Relaxed structures from a DFT study of interstitial H near the interface of amorphous Al2O3 on amorphous InGaZnO4

They can include metastable forms and reference structures, such as a clean host or a free molecule. Learned potentials proposed many of the starting structures, and made any amorphous part.

A periodic cell (Al104Ga40HIn40O316Zn40, charge -1), relaxed in HSE06:
541
Lattice="11 11 0 -11 11 0 0 0 25.6374" pbc="T T T"
O -3.428 9.449 0.211
O 7.582 9.472 0.212
O 0.264 9.9 0.238
O 0.263 20.896 0.222
Ga -2.674 3.737 0.29
Ga -2.707 14.784 0.341
In 2.588 3.957 0.49
In 2.589 14.944 0.491
Zn -4.096 11.211 0.645
Zn 6.909 11.228 0.642
O -5.282 7.186 0.683
O 5.706 7.221 0.653
Zn -7.481 11.539 0.665
Zn 3.544 11.542 0.657
In -1.598 9.063 1.044
In -1.593 20.067 1.039
O -2.007 5.315 1.072
In -0.043 6.122 1.129
In -7.422 7.507 1.074
In 3.582 7.528 1.05
O 1.391 7.698 1.1
Ga -5.31 16.332 1.069
O -2.01 16.34 1.123
Ga 5.692 16.297 1.073
In -0.042 17.131 1.147
O 1.384 18.704 1.121
O -5.16 14.207 1.173
O 5.826 14.209 1.172
O 3.84 5.409 1.282
O 3.84 16.388 1.292
O -1.907 2.675 1.61
Zn 0.005 2.868 1.6
O -7.662 9.8 1.584
O 3.337 9.805 1.576
O -7.949 13.205 1.633
O 3.053 13.199 1.636
O -1.924 13.689 1.621
Zn -0.012 13.883 1.62
O 0.393 0.938 1.708
O 0.382 11.953 1.728
Zn -9.543 9.638 1.814
Zn 1.462 9.624 1.822
O 0.927 4.463 2.174
O 0.925 15.47 2.182
O -5.183 11.272 2.324
O 5.809 11.277 2.317
O -1.344 7.52 2.515
O -2.19 10.544 2.489
O 8.813 10.553 2.484
O -1.335 18.545 2.527
Ga -5.175 13.092 2.567
Ga 5.814 13.096 2.567
O -4.612 5.55 2.865
Zn -2.552 5.782 2.922
O -4.62 16.566 2.859
Zn -2.546 16.819 2.97
O -6.704 7.693 3.079
O 4.292 7.702 3.066
Ga -0.627 11.276 3.089
Ga 10.378 11.286 3.077
Ga -8.143 13.016 3.433
Ga 2.848 13.013 3.435
Zn -2.14 2.85 3.517
O 0.414 9.708 3.488
In -6.72 9.872 3.459
In 4.277 9.874 3.456
Zn -2.142 13.851 3.531
O 0.423 20.724 3.493
O 1.073 6.706 3.697
O 1.077 17.712 3.715
O -3.827 13.035 3.821
O 7.173 13.038 3.809
Ga -0.252 7.958 3.945
O -6.387 13.655 3.877
O 4.606 13.653 3.881
Ga 1.362 4.863 3.957
Zn -5.991 15.663 3.979
Zn 5.005 15.663 3.986
Ga 1.36 15.868 3.965
Ga -0.238 18.978 3.95
In -3.61 10.895 4.141
In 7.389 10.899 4.127
O -8.081 11.343 4.125
O 2.907 11.337 4.121
O -1.699 4.544 4.263
Zn 2.889 7.108 4.261
In -4.978 7.321 4.288
In 6.013 7.323 4.281
O -1.687 15.538 4.281
Zn 2.894 18.108 4.283
O 1.652 2.999 4.364
O -4.966 9.377 4.405
O 6.033 9.379 4.399
O 1.643 14 4.363
O -0.876 1.448 4.48
O -0.88 12.441 4.487
O 3.222 5.172 4.556
O 3.219 16.169 4.565
O -3.107 6.904 5.027
Zn -9.378 10.181 5.033
Zn 1.615 10.166 5.031
O -3.104 17.892 4.997
O -8.021 8.828 5.131
O 2.977 8.819 5.126
O -2.247 10.07 5.52
O 8.747 10.071 5.511
Ga -5.295 13.394 5.51
Ga 5.7 13.394 5.511
O -4.821 15.194 5.527
O 6.177 15.193 5.532
Zn 0.132 2.958 5.674
O -0.372 8.104 5.736
Zn 0.123 13.963 5.673
O -0.375 19.114 5.743
O 0.864 4.909 5.876
O -4.429 11.865 5.946
O 6.567 11.864 5.933
O 0.863 15.912 5.887
In -2.754 5.006 5.958
In -2.755 15.999 5.965
O -5.947 6.838 6.123
O 5.06 6.835 6.12
In 2.794 4.033 6.367
In 2.787 15.031 6.375
In -1.223 11.541 6.502
In 9.773 11.54 6.49
In -2.339 8.23 6.588
O -6.862 13.32 6.585
O 4.133 13.317 6.584
In -2.348 19.226 6.569
Zn 0.286 6.539 6.717
O -10.174 10.742 6.723
O 0.829 10.733 6.722
Zn 0.282 17.546 6.72
In -7.121 8.305 6.937
In 3.876 8.296 6.933
O -1.269 2.602 7.031
O -1.277 13.603 7.031
Zn -8.258 11.943 7.119
Zn 2.737 11.938 7.114
O 1.494 2.542 7.19
O 1.486 13.534 7.184
O -6.843 10.4 7.299
O 4.155 10.393 7.29
Zn -5.365 5.403 7.392
O -1.597 6.304 7.37
Zn -5.367 16.403 7.394
O -1.609 17.309 7.366
O 1.737 7.693 7.61
O 1.734 18.706 7.609
In -4.622 10.826 7.688
In 6.379 10.819 7.671
O -3.563 4.441 7.793
O -3.94 8.819 7.821
O 7.059 8.812 7.809
O -3.571 15.441 7.795
Ga 0.825 9.306 7.919
Ga 0.82 20.317 7.922
O 3.988 4.495 7.996
O 3.992 15.495 7.994
O -2.556 11.426 8.164
O 8.444 11.426 8.155
In -2.911 13.564 8.52
In 8.098 13.564 8.517
O -0.864 9.053 8.638
O 6.09 12.898 8.648
Ga -6.584 13.725 8.563
Ga 4.419 13.722 8.557
O -4.915 12.899 8.666
O -0.863 20.072 8.658
In 0.256 3.025 8.822
In 0.249 14.027 8.819
Zn -2.427 5.513 9.017
O -6.797 8.34 9.03
O 4.203 8.332 9.025
Zn -2.439 16.521 9.02
O -7.664 12.177 9.114
O 3.339 12.17 9.107
Ga -7.108 10.235 9.192
Ga 3.892 10.226 9.182
O -5.092 6.119 9.28
O 5.915 6.118 9.281
O -9.019 9.781 9.348
O 1.981 9.77 9.346
O -0.023 1.098 9.55
O -0.027 12.092 9.532
O -1.545 3.796 9.637
Zn 2.258 7.592 9.579
O -1.554 14.799 9.627
Zn 2.259 18.618 9.578
In -4.704 8.145 9.657
In 6.3 8.144 9.655
O -5.299 10.402 9.793
O 5.706 10.393 9.774
O 1.671 3.908 10.028
In -1.63 10.941 10.006
In 9.376 10.934 9.995
O 1.684 14.914 9.993
Ga -1.009 7.909 10.143
Zn 1.672 11.512 10.137
O -2.668 7.06 10.222
Zn -9.324 11.518 10.154
O -2.667 18.068 10.225
Ga -1.012 18.924 10.163
Ga 4.71 5.302 10.387
O 0.487 6.923 10.395
O -6.483 14.444 10.376
O 4.518 14.443 10.367
Ga 4.699 16.301 10.38
O 0.493 17.949 10.389
Zn 6.146 12.245 10.551
Zn -4.863 12.256 10.584
O -2.908 12.515 10.597
O 8.099 12.512 10.59
O 3.224 6.435 10.768
O 3.218 17.444 10.765
Ga 2.872 3.038 11.205
Ga 2.863 14.03 11.18
O -1.247 9.375 11.305
O -1.246 20.388 11.326
In 1.19 5.329 11.622
In 1.214 16.358 11.59
O -8.814 12.429 11.723
O 2.183 12.421 11.706
In -1.802 13.858 11.75
In -1.794 2.842 11.756
O -5.113 8.495 11.941
O 5.888 8.498 11.936
O -7.631 9.373 11.869
O 3.378 9.367 11.867
O -5.559 5.946 12.032
O 5.449 5.944 12.036
Zn -3.456 6.272 11.97
Ga -6.781 7.534 11.989
Ga 4.225 7.526 11.99
Zn -3.45 17.285 11.989
O 5.256 12.228 12.23
O -0.036 14.724 12.207
O -0.036 3.676 12.284
O -5.74 12.231 12.276
O -2.878 4.521 12.388
Zn -6.032 10.347 12.438
Zn 4.984 10.343 12.418
O -2.897 15.52 12.381
O 2.854 4.279 12.526
O 2.853 15.28 12.492
O -0.864 1.085 12.804
O -0.857 12.116 12.792
Ga 0.956 1.287 13.076
Ga -1.202 8.927 13.104
Ga 0.966 12.267 13.07
Ga -1.218 19.954 13.136
O -2.709 7.757 13.202
O -2.716 18.781 13.195
O 0.548 8.273 13.427
Ga -8.729 9.107 13.36
Ga 2.286 9.108 13.353
Zn 4.348 15.908 13.442
Zn 4.368 4.915 13.458
O 3.27 7.342 13.521
O 3.267 18.37 13.524
O 0.522 19.284 13.467
O 0.582 5.622 13.645
O 0.622 16.639 13.635
Ga -5.062 13.048 13.748
Ga 5.94 13.05 13.687
Ga -4.322 8.429 13.758
Ga 6.675 8.444 13.768
O -3.208 13.191 13.783
O 7.793 13.191 13.771
O -9.453 10.765 13.925
O 1.535 10.751 13.932
O -5.114 14.849 14.03
O 5.882 14.853 14.008
Al 0.099 15.012 13.987
Al 0.084 4 14.082
Al -3.236 4.065 14.054
O -4.779 10.172 14.071
O 6.238 10.202 14.06
Al -3.224 15.071 14.061
O 1.089 13.582 14.29
O 1.059 2.546 14.355
O -1.509 9.938 14.577
O 9.476 9.934 14.635
Al 0.662 6.98 14.665
Al 0.603 17.976 14.695
O -1.552 3.835 14.838
In -1.696 12.083 14.8
In 9.295 12.056 14.799
O -1.501 14.851 14.763
O -3.525 5.581 15.031
O -3.53 16.588 15.024
O -7.896 9.237 15.134
O 3.097 9.216 15.119
O -5.255 7.589 15.212
O 5.707 7.635 15.191
Al -7.371 7.509 15.34
Al 3.674 7.497 15.333
O 4.119 16.702 15.345
O 4.149 5.681 15.383
O -5.671 12.434 15.441
O 5.306 12.462 15.36
O -0.797 7.247 15.601
Al 1.95 10.434 15.678
Al -9.059 10.453 15.665
Al -4.812 10.894 15.681
Al 6.163 10.939 15.662
O -0.837 18.211 15.669
Al -5.173 5.678 15.803
O 1.993 6.76 15.751
O 3.086 14.413 15.841
O 1.963 17.773 15.756
O 3.094 3.382 15.941
Al -5.141 16.618 15.86
Al -2.355 6.492 16.046
Al -1.184 8.983 16.041
Al 1.405 2.52 16.121
O 0.682 4.273 16.096
Al 2.474 5.041 16.121
Al 1.431 13.519 16.057
O 0.687 15.271 16.107
Al 2.449 16.05 16.093
Al -2.434 17.481 16.14
Al -1.186 19.961 16.114
O -3.16 11.252 16.186
O 7.792 11.339 16.213
O 2.289 12.002 16.302
O 0.476 20.647 16.35
O -0.488 1.887 16.429
O -2.817 8.238 16.368
O 8.153 8.273 16.353
O 0.451 9.668 16.384
O -8.753 11.997 16.364
O -0.372 12.864 16.385
Al 4.595 13.758 16.418
Al -6.417 13.692 16.535
Al -1.111 14.59 16.582
Al -1.19 3.579 16.658
O -5.493 9.71 16.776
O 5.5 9.773 16.787
O -5.236 15.048 16.792
O 5.743 15.097 16.759
Al -4.5 8.192 16.932
Al 6.475 8.237 16.908
O -2.732 13.727 16.911
O -2.073 5.156 17.194
O 8.059 13.827 17.23
O -2.11 16.082 17.208
O -7.066 7.661 17.29
O 3.953 7.673 17.305
O -4.361 17.449 17.309
O -4.357 6.363 17.353
Al -3.729 4.346 17.607
O 2.711 10.159 17.697
Al -3.085 12.17 17.705
Al -3.704 14.975 17.686
Al -6.832 9.308 17.84
O -8.296 10.166 17.762
Al 7.864 12.172 17.765
O 2.507 5.222 17.888
Al 4.181 9.317 17.856
O 4.298 12.94 17.936
O 2.514 16.206 17.862
O 1.501 2.582 18.087
Al 0.963 9.58 18.094
Al 2.638 12.057 18.143
O -6.719 12.821 18.082
O 1.548 13.572 18.061
Al 0.955 20.578 18.064
Al -8.434 12.041 18.243
Al 2.726 6.888 18.345
Al 2.694 17.877 18.317
H -4.312 13.54 18.405
O -0.706 3.53 18.486
O -0.678 14.499 18.464
O 1.329 18.939 18.535
O -0.862 20.09 18.484
O 1.358 7.949 18.58
O -0.824 9.105 18.589
O -4.396 11.319 18.572
O 6.465 11.538 18.646
Al -0.1 12.793 18.626
Al 1.136 15.298 18.618
Al -0.165 1.808 18.687
Al 1.134 4.311 18.652
O -4.314 8.442 18.717
O 6.693 8.495 18.703
O -1.674 11.843 18.726
O 9.272 11.846 18.75
O -10.255 11.192 18.775
O 0.864 11.204 18.832
O 0.105 5.755 18.919
O 0.104 16.74 18.88
Al -1.569 16.05 19.145
Al -3.822 17.753 19.073
Al -1.557 5.057 19.207
Al -3.823 6.755 19.152
Al -0.339 18.436 19.238
O -3.561 4.753 19.326
O -2.081 6.835 19.332
Al -0.329 7.447 19.293
Al -5.413 12.639 19.306
O -3.542 15.735 19.299
O -2.081 17.835 19.254
Al 5.11 12.508 19.476
O -6.488 9.359 19.624
O 4.538 9.358 19.638
Al -1.553 10.334 19.646
Al 9.515 10.33 19.623
Al -4.647 9.925 19.773
Al 6.39 9.967 19.782
O 3.471 6.74 19.948
O 3.34 11.881 19.886
O 3.429 17.731 19.921
O -8.182 11.867 20.079
O 5.973 6.393 20.347
O 1.852 15.231 20.339
O 1.874 4.236 20.351
O -5.076 6.387 20.371
O 0.438 12.911 20.437
O 0.347 1.928 20.457
O -3.034 10.163 20.506
O 8.017 10.168 20.478
O 5.97 13.811 20.457
O -4.923 13.845 20.593
Al -6.203 7.766 20.723
Al 4.862 7.77 20.725
Al -9.911 11.218 20.652
Al 0.951 11.199 20.714
O -5.533 11.45 20.724
Al 6.132 15.627 20.796
Al -4.798 15.651 20.82
O -1.255 4.714 20.936
O -8.932 9.649 20.859
O 2.046 9.759 20.858
Al 3.742 10.462 20.943
Al -7.295 10.551 20.877
O 5.576 11.36 20.886
O -1.271 15.724 20.898
O 0.086 7.479 21.018
Al 2.923 16.47 21.039
O 0.066 18.474 20.971
O -0.499 21.371 21.031
Al 2.953 5.468 21.052
O -0.59 10.394 21.084
O -4.851 8.808 21.433
O 6.205 8.802 21.448
Al 1.296 2.961 21.456
Al 1.265 13.998 21.472
O 4.352 15.579 21.644
O 4.384 4.593 21.659
Al 0.004 16.793 21.741
Al 0.053 5.766 21.796
Al 1.65 8.168 21.768
Al 6.592 12.67 21.806
Al 1.647 19.131 21.757
Al -4.417 12.672 21.889
O -7.403 8.094 22.035
O 3.621 8.252 21.995
O 1.822 6.286 22.138
Al -3.442 9.608 22.117
Al 7.611 9.629 22.105
O 1.76 17.231 22.126
O 8.252 13.346 22.241
O -3.821 4.844 22.306
O -2.724 13.34 22.312
O -3.781 15.872 22.336
Al -2.131 4.184 22.381
Al -2.091 15.201 22.392
O -9.979 11.463 22.499
O 0.981 11.473 22.529
O -8.318 13.48 22.541
O 2.657 13.477 22.518
O 0.43 3.969 22.61
O 0.318 14.912 22.619
O -7.134 10.916 22.715
O 3.854 10.948 22.746
Al -0.355 21.24 22.803
Al -0.414 10.249 22.864
O -4.108 11.085 22.938
Al -6.859 14.384 22.931
Al 4.13 14.368 22.916
O -1.973 9.083 22.987
O 9.073 9.081 22.955
O 7.008 11.113 22.997
O -1.211 5.935 23.083
O 5.596 13.39 23.122
O -1.217 16.939 23.065
O -5.403 13.409 23.176
O 0.744 8.862 23.269
Al -8.524 11.849 23.279
Al 2.45 11.858 23.298
O 0.754 19.827 23.265
O 5.06 6.474 23.632
Al 4.155 7.928 23.621
Al -4.406 5.731 23.727
O -5.964 6.391 23.707
Al -1.718 7.461 23.743
Al -6.86 7.847 23.65
Al -5.695 10.783 23.727
Al 5.353 10.85 23.703
Al -4.394 16.773 23.731
Al -1.701 18.475 23.733
Al 8.692 12.696 23.845
Al -2.258 12.777 23.928
O 10.003 11.522 24.147
O -1.684 3.528 24.19
O -3.413 7.147 24.185
O -5.649 9.085 24.242
O 5.364 9.149 24.233
O -1.008 11.533 24.201
O -3.396 18.183 24.191
Al 0.107 3.905 24.302
O -1.693 14.566 24.268
Al 0.1 14.921 24.331
O 2.83 8.06 24.747
O -6.934 14.489 24.703
O 4.061 14.467 24.683
O 2.826 19.027 24.778
O -8.859 11.51 24.937
Al 1.039 8.397 24.998
O 2.135 11.522 24.956
Al -5.303 13.61 25.037
Al 5.716 13.641 25.018
Al 1.037 19.383 24.999
O -4.287 4.589 25.117
O -4.286 15.651 25.145
O 1 5.107 25.207
O -0.736 7.66 25.215
Al -4.446 8.19 25.19
Al 6.558 8.23 25.173
O -5.828 11.774 25.212
O 5.193 11.809 25.206
O -3.51 12.931 25.191
O 7.506 12.945 25.17
O 1.01 16.118 25.212
O -0.732 18.648 25.218
O 0.572 2.548 25.317
O 0.577 13.559 25.337
Al 0.43 0.722 25.46
Al 0.434 11.731 25.5
